Crystal record: HgGaSbSe (R3m)

This crystal was derived from HgGaSbTe (R3m; itself a constructed crystal) by replacing Te by Se.

We optimised the atoms and lattice with plane-wave r2SCAN in VASP, keeping the symmetry. For comparison we relaxed it with the hybrid HSE06 (VASP), PBEsol (VASP) and the machine-learned potential SevenNet-l3i5.

Computing times, on virtual CPUs of a shared Intel Xeon server
Method | k-points | One run
r2SCAN (VASP) | 8×8×8 | 2.7 min on 1 CPU
PBEsol (VASP) | 8×8×8 | 42 s on 1 CPU
rSCAN (VASP) | 8×8×8 | 4.4 min on 1 CPU
HSE06 (VASP) | 4×4×4 | 2.3 min on 12 CPUs
r2SCAN50 (VASP) | 4×4×4 | 2.6 min on 16 CPUs
SevenNet-l3i5 | n/a | under 1 s on 1 CPU
One run is the wall time to compute the 4-atom cell from scratch, at fixed geometry with those k-points, plus any analysis of its bands, orbitals and charges, which differs between methods. Semilocal runs correct the energies, forces and stresses of HSE06 (VASP) and r2SCAN50 (VASP) for a coarse k-mesh, and a single run's time leaves them out.

Spin-orbit coupling is left out of the properties listed below, though the crystal holds Hg and Sb. The HSE06 k-mesh is coarse, which can put its gap about 0.1 eV off.

Property | r2SCAN | HSE06 | PBEsol | SevenNet-l3i5
Band gap (eV) | 0.00 | 0.25 | 0.00 | n/a
Formation energy (eV/atom) | −0.288 | −0.325 | −0.205 | −0.245
Volume per atom (Å³) | 29.17 | 29.12 | 28.68 | 30.31
Bulk modulus (GPa) | 51 | n/a | 51 | 34
Shear modulus (GPa) | 24 | n/a | 23 | 15
Debye temperature from elasticity (K) | 205 | n/a | 199 | 164

It has no band gap in r2SCAN. r2SCAN50 typically makes a semiconductor's gap 2.2 eV too wide. The hybrid r2SCAN50 in the program VASP disagrees on the band gap, giving 2.44 eV.

At 0 K, PBEsol finds no imaginary vibration at the zone centre.

The crystal is trigonal (R3m). Its primitive cell in JSON:
{"lattice_angstrom": [[4.348, 0.0, 0.0], [-2.174, -3.7655, 0.0], [0.0, 2.5103, -7.1277]], "species": ["Ga", "Sb", "Se", "Hg"], "fractional": [[0.4972, 0.9944, 0.4916], [0.1244, 0.2488, 0.3733], [0.611, 0.2219, 0.8329], [0.9968, 0.9936, 0.9904]]}

Ga has 3 Sb at 2.65 and 1 Se at 2.43 Å; Hg has 1 Sb at 2.73 and 3 Se at 2.75 Å.